Relaxed point defects in Co8Pd (I4/mmm)

Each is one defect in a periodic cell, named by the atoms that it adds and removes. Nearby atoms may have rearranged, and its site needn't be the most stable one. Unless it was free, the lattice is the bulk crystal's, which may come from another functional.

One interstitial H atom (Co40HPd5, net moment 77.2 μB), relaxed in r2SCAN with the lattice free:
46
Lattice="-7.5993 0 0 -3.7996 3.8024 8.8892 -15.1986 15.2095 17.7784" pbc="T T T"
Co -3.819 1.23 1.775
Co -6.306 1.312 1.773
Co -1.327 1.313 1.773
Co -5.126 2.486 3.547
Co -2.507 2.488 3.547
Co -7.619 2.569 3.545
Co -8.849 3.801 5.319
Co -6.394 3.801 5.282
Pd -3.815 3.801 5.324
H -6.313 3.801 7.105
Co -7.644 5.045 7.105
Co -10.104 5.113 7.105
Co -12.695 5.166 7.105
Pd -3.815 3.801 8.886
Co -8.929 6.291 8.885
Co -6.299 6.297 8.888
Co -11.411 6.377 8.89
Co -12.644 7.603 10.663
Co -10.186 7.603 10.667
Pd -7.617 7.603 10.663
Co -11.418 8.835 12.435
Co -13.906 8.916 12.437
Co -8.926 8.918 12.436
Co -12.729 10.094 14.213
Co -10.098 10.099 14.211
Co -15.21 10.179 14.209
Co -16.437 11.405 15.994
Co -13.985 11.405 15.994
Pd -11.41 11.405 15.994
Co -15.21 12.632 17.779
Co -17.697 12.712 17.777
Co -12.729 12.717 17.774
Co -20.248 15.208 17.78
Co -17.793 15.208 17.817
Co -16.525 13.893 19.551
Co -13.906 13.895 19.551
Co -19.018 13.976 19.553
Co -20.243 15.208 21.325
Co -17.785 15.208 21.321
Pd -15.216 15.208 21.325
Co -19.01 16.434 23.098
Co -21.497 16.514 23.1
Co -16.528 16.52 23.103
Co -20.294 17.645 24.883
Co -17.703 17.698 24.883
Co -22.842 17.766 24.883

One Co vacancy (Co63Pd8, net moment 120.2 μB), relaxed in r2SCAN:
71
Lattice="7.5984 0 -7.09 0 -7.5984 -7.09 -7.5984 0 -7.09" pbc="T T T"
Pd 0.014 -7.584 -17.763
Co -0.007 -5.023 -17.731
Co 3.799 -6.374 -15.954
Co -1.293 -6.299 -15.969
Co 1.309 -6.289 -15.96
Co 1.224 -3.8 -15.954
Co -3.777 -6.393 -15.949
Co -1.24 -3.808 -15.95
Co -5.024 -7.593 -14.18
Co 2.566 -7.591 -14.18
Co -2.438 -5.148 -14.18
Co 2.486 -5.112 -14.18
Co 0.007 -5.033 -14.18
Co -0.008 -2.571 -14.18
Co -6.238 -6.238 -12.469
Pd -3.857 -3.857 -12.501
Co -3.777 -6.393 -12.411
Co 3.799 -6.374 -12.406
Co -1.293 -6.299 -12.391
Co 1.309 -6.289 -12.4
Co 6.281 -6.279 -12.411
Co -1.24 -3.808 -12.41
Co 1.224 -3.8 -12.406
Pd 3.795 -3.804 -12.409
Co -1.315 -1.315 -12.418
Co 1.319 -1.317 -12.411
Co -2.515 -2.515 -10.677
Pd 0.014 -7.584 -10.597
Co -5.113 -5.113 -10.649
Co -2.503 -5.106 -10.65
Co 2.485 -5.113 -10.621
Co 5.095 -5.106 -10.62
Co -0.007 -5.023 -10.629
Co -0.005 -2.567 -10.638
Co -5.106 -2.503 -10.65
Co 2.492 -2.503 -10.62
Co 5.084 -2.515 -10.593
Co -2.567 -0.005 -10.638
Co 2.576 -0.007 -10.641
Co -1.317 -6.279 -8.859
Pd -3.804 -3.804 -8.861
Co -1.243 -3.794 -8.869
Co 1.206 -3.777 -8.859
Co -6.279 -1.317 -8.859
Co -1.317 -1.317 -8.882
Co 1.299 -1.293 -8.879
Co 6.283 -1.315 -8.852
Co -3.794 -1.243 -8.869
Co 3.791 -1.24 -8.86
Co 1.36 -6.238 -8.801
Pd 3.741 -3.857 -8.769
Pd 0.007 -7.591 -7.09
Co -2.485 -5.111 -7.09
Co 0.005 -5.024 -7.09
Co -0.01 -2.575 -7.09
Co -5.111 -2.485 -7.09
Co -2.485 -2.485 -7.09
Co 5.097 -2.501 -7.09
Co 2.45 -2.438 -7.09
Co -2.575 -0.01 -7.09
Pd -0.006 -0.006 -7.09
Co 5.027 -0.008 -7.09
Co -1.243 -3.794 -5.311
Co 1.206 -3.777 -5.321
Co -1.317 -1.317 -5.298
Co 1.299 -1.293 -5.301
Co -3.794 -1.243 -5.311
Co 3.791 -1.24 -5.32
Co -0.005 -2.567 -3.542
Co -2.567 -0.005 -3.542
Co 2.576 -0.007 -3.539

One Pd vacancy (Co64Pd7, net moment 121.9 μB), relaxed in r2SCAN:
71
Lattice="7.5984 0 -7.09 0 -7.5984 -7.09 -7.5984 0 -7.09" pbc="T T T"
Co 0 -5.031 -17.722
Co -3.81 -6.37 -15.953
Co 3.81 -6.37 -15.953
Co -1.228 -3.789 -15.953
Co 1.228 -3.789 -15.953
Co -1.319 -6.279 -15.946
Co 1.319 -6.279 -15.946
Co -2.494 -5.104 -14.18
Co 2.494 -5.104 -14.18
Co 0 -5.009 -14.18
Co 0 -2.522 -14.18
Co -6.335 -6.335 -12.452
Co 6.335 -6.335 -12.452
Co -1.263 -1.263 -12.452
Co 1.263 -1.263 -12.452
Co -3.81 -6.37 -12.407
Co 3.81 -6.37 -12.407
Co -1.319 -6.279 -12.415
Co 1.319 -6.279 -12.415
Pd -3.799 -3.799 -12.405
Co -1.228 -3.789 -12.407
Co 1.228 -3.789 -12.407
Pd 3.799 -3.799 -12.405
Co -5.12 -5.12 -10.648
Co -2.479 -5.12 -10.622
Co 2.479 -5.12 -10.622
Co 5.12 -5.12 -10.648
Co 0 -5.031 -10.638
Co 0 -2.568 -10.632
Co -5.12 -2.479 -10.622
Co -2.479 -2.479 -10.648
Co 2.479 -2.479 -10.648
Co 5.12 -2.479 -10.622
Co -2.568 0 -10.632
Pd 0 0 -10.615
Co 2.568 0 -10.632
Pd -3.799 -3.799 -8.865
Co -1.228 -3.81 -8.863
Co 1.228 -3.81 -8.863
Pd 3.799 -3.799 -8.865
Co -1.319 -1.319 -8.856
Co 1.319 -1.319 -8.856
Co -3.81 -1.228 -8.863
Co 3.81 -1.228 -8.863
Co -1.263 -6.335 -8.818
Co 1.263 -6.335 -8.818
Co -6.335 -1.263 -8.818
Co 6.335 -1.263 -8.818
Co -2.472 -5.127 -7.09
Co 0 -5.076 -7.09
Co 2.472 -5.127 -7.09
Co 0 -2.589 -7.09
Co -5.127 -2.472 -7.09
Co -2.494 -2.494 -7.09
Co 2.494 -2.494 -7.09
Co 5.127 -2.472 -7.09
Co -5.076 0 -7.09
Co -2.589 0 -7.09
Pd 0 0 -7.09
Co 2.589 0 -7.09
Co 5.076 0 -7.09
Co -1.228 -3.81 -5.317
Co 1.228 -3.81 -5.317
Co -1.319 -1.319 -5.325
Co 1.319 -1.319 -5.325
Co -3.81 -1.228 -5.317
Co 3.81 -1.228 -5.317
Pd 0 0 -3.565
Co 0 -2.568 -3.548
Co -2.568 0 -3.548
Co 2.568 0 -3.548

Cu in place of one Co atom (Co63CuPd8, net moment 120.3 μB), relaxed in r2SCAN:
72
Lattice="7.5984 0 -7.09 0 -7.5984 -7.09 -7.5984 0 -7.09" pbc="T T T"
Co -2.572 -7.597 -17.722
Co -0.004 -5.029 -17.722
Co -3.79 -6.38 -15.966
Co 3.799 -6.368 -15.953
Co -1.308 -6.287 -15.955
Co 1.311 -6.288 -15.954
Co -1.226 -3.799 -15.955
Co 1.23 -3.799 -15.953
Co -2.578 -7.596 -14.18
Co 2.569 -7.597 -14.18
Co -2.462 -5.115 -14.18
Co 2.487 -5.111 -14.18
Co 0.001 -5.029 -14.18
Co -0.003 -2.571 -14.18
Co -3.79 -6.38 -12.394
Co 3.799 -6.368 -12.407
Co -6.29 -6.29 -12.395
Co -1.308 -6.287 -12.405
Co 1.311 -6.288 -12.406
Co 6.287 -6.289 -12.407
Pd -3.797 -3.797 -12.403
Co -1.226 -3.799 -12.405
Co 1.23 -3.799 -12.407
Pd 3.8 -3.799 -12.409
Co -1.312 -1.312 -12.413
Co 1.309 -1.311 -12.407
Co -2.572 -7.597 -10.638
Co -5.113 -5.113 -10.634
Co -2.485 -5.109 -10.632
Co 2.486 -5.113 -10.636
Co 5.113 -5.109 -10.638
Co -0.004 -5.029 -10.638
Co 0.001 -2.572 -10.632
Co -5.109 -2.485 -10.632
Co -2.488 -2.488 -10.639
Co 2.489 -2.485 -10.638
Co 5.11 -2.488 -10.631
Pd -0.001 -0.001 -10.636
Co 2.569 -0.004 -10.632
Co -1.311 -6.289 -8.863
Co 1.308 -6.29 -8.875
Pd -3.799 -3.799 -8.861
Co -1.232 -3.799 -8.863
Co 1.218 -3.79 -8.876
Pd 3.801 -3.797 -8.867
Co -6.289 -1.311 -8.863
Co -1.315 -1.315 -8.859
Co 1.311 -1.308 -8.865
Co 6.287 -1.312 -8.857
Co -3.799 -1.232 -8.863
Co 3.799 -1.226 -8.865
Pd 0.001 -7.597 -7.09
Co -2.484 -5.111 -7.09
Cu 2.508 -5.09 -7.09
Co -0.009 -5.033 -7.09
Co 0.002 -2.578 -7.09
Co -5.111 -2.484 -7.09
Co -2.484 -2.484 -7.09
Co 2.484 -2.462 -7.09
Co 5.105 -2.493 -7.09
Co -5.033 -0.009 -7.09
Pd -0.003 -0.003 -7.09
Co 5.027 -0.003 -7.09
Co -1.232 -3.799 -5.317
Co 1.218 -3.79 -5.304
Co -1.315 -1.315 -5.321
Co 1.311 -1.308 -5.315
Co -3.799 -1.232 -5.317
Co 3.799 -1.226 -5.315
Co 0.001 -2.572 -3.548
Pd -0.001 -0.001 -3.544
Co 2.569 -0.004 -3.548

Cu in place of one Pd atom (Co64CuPd7, net moment 122.1 μB), relaxed in r2SCAN:
72
Lattice="7.5984 0 -7.09 0 -7.5984 -7.09 -7.5984 0 -7.09" pbc="T T T"
Co -2.566 -7.596 -17.72
Pd 0.003 -7.596 -17.704
Co 2.573 -7.596 -17.72
Co 0.003 -5.027 -17.72
Co -3.803 -6.368 -15.951
Co 3.81 -6.368 -15.951
Co -1.225 -3.79 -15.951
Co 1.232 -3.79 -15.951
Co -1.314 -6.28 -15.945
Co 1.32 -6.28 -15.945
Cu -7.595 -7.596 -14.179
Co -5.054 -7.596 -14.179
Co -2.581 -7.596 -14.179
Pd 0.004 -7.596 -14.179
Co 2.588 -7.596 -14.179
Co 5.062 -7.596 -14.179
Co -5.114 -5.116 -14.179
Co -2.489 -5.105 -14.179
Co 2.495 -5.104 -14.179
Co 0.003 -5.012 -14.179
Co -2.477 -2.479 -14.179
Co 0.003 -2.538 -14.179
Co -3.803 -6.368 -12.406
Co 3.81 -6.368 -12.406
Co -6.308 -6.31 -12.423
Co -1.313 -6.28 -12.413
Co 1.32 -6.28 -12.413
Co 6.315 -6.31 -12.423
Pd -3.796 -3.797 -12.403
Co -1.225 -3.79 -12.406
Co 1.232 -3.79 -12.406
Pd 3.803 -3.797 -12.403
Co -1.283 -1.285 -12.423
Co 1.29 -1.285 -12.423
Pd 0.004 -7.596 -10.654
Co -2.566 -7.596 -10.638
Co 2.573 -7.596 -10.638
Co -5.112 -5.114 -10.64
Co -2.479 -5.114 -10.628
Co 2.486 -5.114 -10.628
Co 5.119 -5.114 -10.64
Co 0.003 -5.027 -10.638
Co 0.003 -2.567 -10.63
Co -5.113 -2.48 -10.628
Co -2.479 -2.48 -10.64
Co 2.486 -2.481 -10.64
Co 5.12 -2.48 -10.628
Pd -3.796 -3.797 -8.864
Co -1.225 -3.804 -8.861
Co 1.232 -3.804 -8.861
Pd 3.803 -3.797 -8.864
Co -1.314 -1.315 -8.855
Co 1.32 -1.315 -8.855
Co -3.803 -1.227 -8.861
Co 3.81 -1.227 -8.861
Co -1.283 -6.31 -8.845
Co 1.29 -6.31 -8.845
Co -6.308 -1.285 -8.845
Co 6.316 -1.284 -8.844
Co -2.477 -5.116 -7.089
Co 0.003 -5.056 -7.089
Co 0.003 -2.582 -7.089
Co -5.114 -2.479 -7.089
Co -2.489 -2.49 -7.089
Co 2.495 -2.49 -7.089
Co -1.225 -3.804 -5.316
Co 1.232 -3.804 -5.316
Co -1.313 -1.315 -5.322
Co 1.32 -1.315 -5.323
Co -3.803 -1.227 -5.316
Co 3.81 -1.227 -5.316
Co 0.004 -2.567 -3.548

In in place of one Co atom (Co63InPd8, net moment 119.6 μB), relaxed in r2SCAN:
72
Lattice="7.5984 0 -7.09 0 -7.5984 -7.09 -7.5984 0 -7.09" pbc="T T T"
Co -0.01 -5.032 -17.715
Co -3.751 -6.417 -16.023
Co 3.801 -6.363 -15.959
Co -1.3 -6.283 -15.953
Co 1.322 -6.278 -15.955
Co -1.21 -3.795 -15.955
Co 1.237 -3.799 -15.959
Pd -7.585 -7.587 -14.179
Co -2.577 -7.595 -14.179
Pd 0.008 -7.592 -14.179
Co 2.577 -7.571 -14.179
Co 5.032 -7.595 -14.179
In -5.077 -5.079 -14.179
Co -2.373 -5.1 -14.179
Co 2.497 -5.103 -14.179
Co 5.095 -5.111 -14.179
Co 0.029 -5.023 -14.179
Co 0.005 -2.568 -14.179
Co -2.489 -2.491 -14.179
Co 2.489 -2.505 -14.179
Co 3.8 -6.363 -12.398
Co -1.3 -6.284 -12.405
Co 1.322 -6.278 -12.403
Co 6.285 -6.29 -12.402
Pd -3.762 -3.763 -12.357
Co -1.209 -3.795 -12.402
Co 1.237 -3.799 -12.398
Pd 3.8 -3.8 -12.392
Co -1.306 -1.308 -12.421
Co 1.31 -1.315 -12.402
Co -3.751 -6.417 -12.335
Co -6.334 -6.335 -12.324
Co -5.112 -5.113 -10.642
Co -2.473 -5.113 -10.629
Co 2.486 -5.113 -10.626
Co 5.125 -5.113 -10.638
Co -0.009 -5.032 -10.643
Co -0.002 -2.565 -10.638
Co -5.112 -2.475 -10.629
Co -2.467 -2.469 -10.628
Co 2.487 -2.475 -10.638
Co 5.131 -2.469 -10.639
Co -2.563 -0.004 -10.638
Pd -0.011 -0.012 -10.618
Co 2.567 -0.011 -10.624
Co -1.313 -6.29 -8.866
Co 1.265 -6.335 -8.944
Pd -3.799 -3.8 -8.876
Co -1.239 -3.795 -8.872
Co 1.183 -3.753 -8.932
Pd 3.837 -3.763 -8.911
Co -6.289 -1.315 -8.866
Co 1.316 -1.301 -8.863
Co -3.794 -1.241 -8.872
Co 3.805 -1.211 -8.865
Co -1.314 -1.316 -8.842
Co 6.292 -1.308 -8.847
Co -0.098 -5.024 -7.089
Co 0.005 -2.578 -7.089
Co -2.489 -2.491 -7.089
Co 2.5 -2.375 -7.089
Co -5.022 -0.1 -7.089
Co -1.239 -3.795 -5.306
Co -1.315 -1.316 -5.335
Co 1.316 -1.301 -5.315
Co -3.794 -1.241 -5.305
Co 3.805 -1.211 -5.312
Co 1.183 -3.752 -5.245
Pd -0.01 -0.012 -3.559
Co 2.567 -0.011 -3.553
Co -0.002 -2.565 -3.539
Co -2.563 -0.004 -3.539

In in place of one Pd atom (Co64InPd7, net moment 121.2 μB), relaxed in r2SCAN:
72
Lattice="7.5984 0 -7.09 0 -7.5984 -7.09 -7.5984 0 -7.09" pbc="T T T"
Co 0 -5.024 -17.727
Co -3.789 -6.369 -15.956
Co 3.789 -6.369 -15.956
Co -1.308 -6.291 -15.957
Co 1.308 -6.291 -15.957
Co -1.229 -3.809 -15.956
Co 1.229 -3.809 -15.956
Co -2.482 -5.116 -14.18
Co 2.482 -5.116 -14.18
Co 0 -5.034 -14.18
Co 0 -2.625 -14.18
Co -3.789 -6.369 -12.404
Co 3.789 -6.369 -12.404
Co -6.254 -6.254 -12.369
Co -1.308 -6.291 -12.403
Co 1.308 -6.291 -12.403
Co 6.254 -6.254 -12.369
Pd -3.799 -3.799 -12.413
Co -1.229 -3.809 -12.404
Co 1.229 -3.809 -12.404
Pd 3.799 -3.799 -12.413
Co -1.345 -1.345 -12.369
Co 1.345 -1.345 -12.369
Pd 0 0 -10.652
Co -5.108 -5.108 -10.632
Co -2.49 -5.108 -10.638
Co 2.49 -5.108 -10.638
Co 5.108 -5.108 -10.632
Co 0 -5.024 -10.633
Co 0 -2.575 -10.637
Co -5.108 -2.49 -10.638
Co -2.49 -2.49 -10.632
Co 2.49 -2.49 -10.632
Co 5.108 -2.49 -10.638
Co -2.575 0 -10.637
Co 2.575 0 -10.637
Co -1.345 -6.254 -8.901
Co 1.345 -6.254 -8.901
Pd -3.799 -3.799 -8.857
Co -1.229 -3.789 -8.866
Co 1.229 -3.789 -8.866
Pd 3.799 -3.799 -8.857
Co -6.254 -1.345 -8.901
Co -1.308 -1.308 -8.867
Co 1.308 -1.308 -8.867
Co 6.254 -1.345 -8.901
Co -3.789 -1.229 -8.866
Co 3.789 -1.229 -8.866
Co -2.482 -5.117 -7.09
Co 2.482 -5.117 -7.09
Co 0 -4.973 -7.09
Co 0 -2.565 -7.09
Co -5.117 -2.482 -7.09
Co -2.482 -2.482 -7.09
Co 2.482 -2.482 -7.09
Co 5.117 -2.482 -7.09
Co -4.973 0 -7.09
Co -2.565 0 -7.09
Pd 0 0 -7.09
Co 2.565 0 -7.09
Co 4.973 0 -7.09
Co -1.229 -3.789 -5.314
Co 1.229 -3.789 -5.314
Co -1.308 -1.308 -5.313
Co 1.308 -1.308 -5.313
Co -3.789 -1.229 -5.314
Co 3.789 -1.229 -5.314
Co 0 -2.575 -3.543
Co -2.575 0 -3.543
Pd 0 0 -3.528
Co 2.575 0 -3.543
In 0 0 0

Zn in place of one Co atom (Co63Pd8Zn, net moment 120 μB), relaxed in r2SCAN:
72
Lattice="7.5984 0 -7.09 0 -7.5984 -7.09 -7.5984 0 -7.09" pbc="T T T"
Co -2.568 -7.596 -17.722
Co -0.005 -5.028 -17.72
Co -3.776 -6.39 -15.978
Co 3.802 -6.366 -15.954
Co -1.302 -6.287 -15.956
Co 1.316 -6.283 -15.954
Co -1.22 -3.798 -15.954
Co 1.234 -3.798 -15.954
Pd -7.593 -7.594 -14.179
Pd 0.003 -7.597 -14.179
Co 2.574 -7.587 -14.179
Zn -5.073 -5.074 -14.179
Co -2.424 -5.114 -14.179
Co 2.494 -5.106 -14.179
Co 0.013 -5.026 -14.179
Co 0.002 -2.569 -14.179
Co -2.491 -2.492 -14.179
Co -3.776 -6.39 -12.38
Co 3.802 -6.366 -12.404
Co -6.296 -6.298 -12.382
Co -1.302 -6.287 -12.402
Co 1.316 -6.283 -12.404
Co 6.288 -6.287 -12.404
Pd -3.793 -3.795 -12.405
Co -1.22 -3.798 -12.403
Co 1.234 -3.798 -12.404
Pd 3.802 -3.798 -12.404
Co -1.308 -1.309 -12.414
Co 1.312 -1.312 -12.404
Co -2.568 -7.595 -10.636
Co -5.11 -5.111 -10.636
Co -2.483 -5.106 -10.634
Co 2.489 -5.111 -10.631
Co 5.116 -5.106 -10.634
Co -0.005 -5.028 -10.638
Co 0.004 -2.569 -10.632
Co -5.105 -2.484 -10.634
Co -2.483 -2.485 -10.64
Co 2.494 -2.484 -10.634
Co 5.115 -2.484 -10.628
Pd 0.001 0 -10.636
Co 2.572 -0.006 -10.63
Co -1.31 -6.287 -8.864
Co 1.302 -6.298 -8.886
Pd -3.796 -3.798 -8.863
Co -1.232 -3.797 -8.865
Co 1.209 -3.778 -8.888
Pd 3.805 -3.795 -8.862
Co -6.286 -1.312 -8.864
Co -1.313 -1.314 -8.858
Co 1.313 -1.303 -8.866
Co 6.29 -1.309 -8.853
Co -3.796 -1.233 -8.865
Co 3.802 -1.222 -8.864
Co -2.482 -5.109 -7.089
Co -0.023 -5.03 -7.089
Co 0.001 -2.575 -7.089
Co -5.108 -2.484 -7.089
Co -2.483 -2.485 -7.089
Co 2.486 -2.426 -7.089
Co -5.029 -0.025 -7.089
Co -2.574 -0.001 -7.089
Co 5.031 0 -7.089
Co -1.232 -3.797 -5.313
Co 1.21 -3.778 -5.29
Co -1.313 -1.314 -5.32
Co 1.313 -1.303 -5.312
Co -3.796 -1.233 -5.313
Co 3.802 -1.222 -5.313
Co 0.004 -2.569 -3.546
Pd 0.001 0 -3.541
Co 2.572 -0.006 -3.548

Zn in place of one Pd atom (Co64Pd7Zn, net moment 121.7 μB), relaxed in r2SCAN:
72
Lattice="7.5984 0 -7.09 0 -7.5984 -7.09 -7.5984 0 -7.09" pbc="T T T"
Co 0 -5.027 -17.722
Co -3.803 -6.369 -15.953
Co 3.803 -6.369 -15.953
Co -1.229 -3.795 -15.953
Co 1.229 -3.795 -15.953
Co -1.315 -6.283 -15.947
Co 1.315 -6.283 -15.947
Co -2.491 -5.107 -14.18
Co 2.491 -5.107 -14.18
Co 0 -5.016 -14.18
Co 0 -2.559 -14.18
Co -3.803 -6.369 -12.407
Co 3.803 -6.369 -12.407
Co -6.3 -6.3 -12.41
Co -1.315 -6.283 -12.413
Co 1.315 -6.283 -12.413
Co 6.3 -6.3 -12.41
Pd -3.799 -3.799 -12.404
Co -1.229 -3.795 -12.407
Co 1.229 -3.795 -12.407
Pd 3.799 -3.799 -12.404
Co -1.298 -1.298 -12.41
Co 1.298 -1.298 -12.41
Co -5.116 -5.116 -10.641
Co -2.482 -5.116 -10.629
Co 2.482 -5.116 -10.629
Co 5.116 -5.116 -10.641
Co 0 -5.027 -10.638
Co 0 -2.571 -10.632
Co -5.116 -2.482 -10.629
Co -2.482 -2.482 -10.641
Co 2.482 -2.482 -10.641
Co 5.116 -2.482 -10.629
Co -2.571 0 -10.632
Pd 0 0 -10.62
Co 2.571 0 -10.632
Co -1.298 -6.3 -8.86
Co 1.298 -6.3 -8.86
Pd -3.799 -3.799 -8.866
Co -1.229 -3.803 -8.863
Co 1.229 -3.803 -8.863
Pd 3.799 -3.799 -8.866
Co -6.3 -1.298 -8.86
Co -1.315 -1.315 -8.857
Co 1.315 -1.315 -8.857
Co 6.3 -1.298 -8.86
Co -3.803 -1.229 -8.863
Co 3.803 -1.229 -8.863
Co -2.482 -5.116 -7.09
Co 2.482 -5.116 -7.09
Co 0 -5.04 -7.09
Co 0 -2.582 -7.09
Co -5.116 -2.482 -7.09
Co -2.491 -2.491 -7.09
Co 2.491 -2.491 -7.09
Co 5.116 -2.482 -7.09
Co -5.04 0 -7.09
Co -2.582 0 -7.09
Pd 0 0 -7.09
Co 2.582 0 -7.09
Co 5.04 0 -7.09
Co -1.229 -3.803 -5.317
Co 1.229 -3.803 -5.317
Co -1.315 -1.315 -5.323
Co 1.315 -1.315 -5.323
Co -3.803 -1.229 -5.317
Co 3.803 -1.229 -5.317
Pd 0 0 -3.56
Co 0 -2.571 -3.548
Co -2.571 0 -3.548
Co 2.571 0 -3.548
Zn 0 0 0

Mg in place of one Co atom (Co63MgPd8, net moment 119.5 μB), relaxed in r2SCAN:
72
Lattice="7.5984 0 -7.09 0 -7.5984 -7.09 -7.5984 0 -7.09" pbc="T T T"
Co -0.013 -5.032 -17.72
Co -3.765 -6.407 -16.006
Co 3.797 -6.366 -15.96
Co -1.304 -6.289 -15.957
Co 1.317 -6.282 -15.957
Co -1.221 -3.8 -15.956
Co 1.232 -3.801 -15.96
Co -2.587 -7.589 -14.18
Co 2.571 -7.574 -14.18
Co -2.389 -5.106 -14.18
Co 2.494 -5.105 -14.18
Co 5.099 -5.111 -14.18
Co 0.024 -5.028 -14.18
Co -0.001 -2.571 -14.18
Co 2.488 -2.499 -14.18
Co -3.765 -6.407 -12.354
Co 3.797 -6.366 -12.4
Co -6.32 -6.32 -12.358
Co -1.304 -6.289 -12.403
Co 1.317 -6.282 -12.403
Co 6.282 -6.29 -12.405
Pd -3.787 -3.787 -12.391
Co -1.221 -3.8 -12.404
Co 1.232 -3.801 -12.4
Pd 3.796 -3.802 -12.397
Co -1.31 -1.31 -12.421
Co 1.309 -1.316 -12.405
Co -5.114 -5.114 -10.653
Co -2.484 -5.111 -10.637
Co 2.484 -5.114 -10.617
Co 5.115 -5.111 -10.633
Co -0.013 -5.032 -10.64
Co -0.004 -2.568 -10.638
Co -5.111 -2.484 -10.637
Co -2.478 -2.478 -10.636
Co 2.487 -2.484 -10.633
Co 5.12 -2.478 -10.634
Co -2.568 -0.004 -10.638
Pd -0.009 -0.009 -10.63
Co 2.566 -0.013 -10.63
Co -1.316 -6.29 -8.865
Co 1.278 -6.32 -8.912
Pd -3.802 -3.802 -8.873
Co -1.24 -3.8 -8.87
Co 1.191 -3.765 -8.916
Pd 3.811 -3.787 -8.879
Co -6.29 -1.316 -8.865
Co -1.318 -1.318 -8.852
Co 1.309 -1.304 -8.867
Co -3.8 -1.24 -8.87
Co 3.799 -1.221 -8.866
Co 6.288 -1.31 -8.849
Pd 0.01 -7.588 -7.09
Mg 2.542 -5.056 -7.09
Co -0.063 -5.03 -7.09
Co 0.009 -2.587 -7.09
Co -2.489 -2.489 -7.09
Co 5.098 -2.5 -7.09
Co 2.493 -2.389 -7.09
Co -5.03 -0.063 -7.09
Pd 0 0 -7.09
Co 5.028 -0.001 -7.09
Co -1.24 -3.8 -5.31
Co 1.191 -3.765 -5.264
Co -1.318 -1.318 -5.328
Co 1.309 -1.304 -5.313
Co -3.8 -1.24 -5.31
Co 3.799 -1.221 -5.314
Pd -0.009 -0.009 -3.55
Co -0.004 -2.568 -3.542
Co -2.568 -0.004 -3.542
Co 2.566 -0.013 -3.55

Mg in place of one Pd atom (Co64MgPd7, net moment 121.1 μB), relaxed in r2SCAN:
72
Lattice="7.5984 0 -7.09 0 -7.5984 -7.09 -7.5984 0 -7.09" pbc="T T T"
Co 0 -5.026 -17.726
Co -3.795 -6.369 -15.954
Co 3.795 -6.369 -15.954
Co -1.309 -6.289 -15.956
Co 1.309 -6.289 -15.956
Co -1.229 -3.803 -15.954
Co 1.229 -3.803 -15.954
Co -2.484 -5.114 -14.18
Co 2.484 -5.114 -14.18
Co 0 -5.028 -14.18
Co 0 -2.594 -14.18
Co -3.795 -6.369 -12.406
Co 3.795 -6.369 -12.406
Co -6.273 -6.273 -12.384
Co -1.309 -6.289 -12.404
Co 1.309 -6.289 -12.404
Co 6.273 -6.273 -12.384
Pd -3.799 -3.799 -12.417
Co -1.229 -3.803 -12.406
Co 1.229 -3.803 -12.406
Pd 3.799 -3.799 -12.417
Co -1.325 -1.325 -12.384
Co 1.325 -1.325 -12.384
Co -5.107 -5.107 -10.635
Co -2.491 -5.107 -10.635
Co 2.491 -5.107 -10.635
Co 5.107 -5.107 -10.635
Co 0 -5.026 -10.634
Co 0 -2.573 -10.636
Co -5.107 -2.491 -10.635
Co -2.491 -2.491 -10.635
Co 2.491 -2.491 -10.635
Co 5.107 -2.491 -10.635
Co -2.573 0 -10.636
Pd 0 0 -10.649
Co 2.573 0 -10.636
Co -1.325 -6.273 -8.886
Co 1.325 -6.273 -8.886
Pd -3.799 -3.799 -8.853
Co -1.229 -3.795 -8.864
Co 1.229 -3.795 -8.864
Pd 3.799 -3.799 -8.853
Co -6.273 -1.325 -8.886
Co -1.309 -1.309 -8.866
Co 1.309 -1.309 -8.866
Co 6.273 -1.325 -8.886
Co -3.795 -1.229 -8.864
Co 3.795 -1.229 -8.864
Co -2.472 -5.126 -7.09
Co 2.472 -5.126 -7.09
Co 0 -5.004 -7.09
Co 0 -2.57 -7.09
Co -5.126 -2.472 -7.09
Co -2.484 -2.484 -7.09
Co 2.484 -2.484 -7.09
Co 5.126 -2.472 -7.09
Co -5.004 0 -7.09
Co -2.57 0 -7.09
Pd 0 0 -7.09
Co 2.57 0 -7.09
Co 5.004 0 -7.09
Co -1.229 -3.795 -5.316
Co 1.229 -3.795 -5.316
Co -1.309 -1.309 -5.314
Co 1.309 -1.309 -5.314
Co -3.795 -1.229 -5.316
Co 3.795 -1.229 -5.316
Co 0 -2.573 -3.544
Co -2.573 0 -3.544
Pd 0 0 -3.531
Co 2.573 0 -3.544
Mg 0 0 0
